Relaxed crystal structures

Cs2TlAgF6 (R-3m), relaxed in r2SCAN:
{"group": "R-3m", "cell": {"a": 6.453, "c": 33.713}, "sites": [["Cs", "6c", 0, 0, 0.1245], ["Cs", "6c", 0, 0, 0.2905], ["Tl", "6c", 0, 0, 0.41], ["Ag", "3a", 0, 0, 0], ["Ag", "3b", 0, 0, 0.5], ["F", "18h", 0.1566, -0.1566, 0.4496], ["F", "18h", 0.1614, -0.1614, 0.6254]]}

K2TlAgF6 (P21/c), relaxed in r2SCAN:
{"group": "P2_1/n", "cell": {"a": 6.144, "b": 6.402, "c": 8.722, "beta": 90.94}, "sites": [["K", "4e", 0.518, 0.9441, 0.2485], ["Tl", "2a", 0, 0, 0], ["Ag", "2d", 0, 0, 0.5], ["F", "4e", 0.1008, 0.0415, 0.2385], ["F", "4e", 0.7147, 0.1912, 0.0468], ["F", "4e", 0.1874, 0.2783, 0.9428]]}
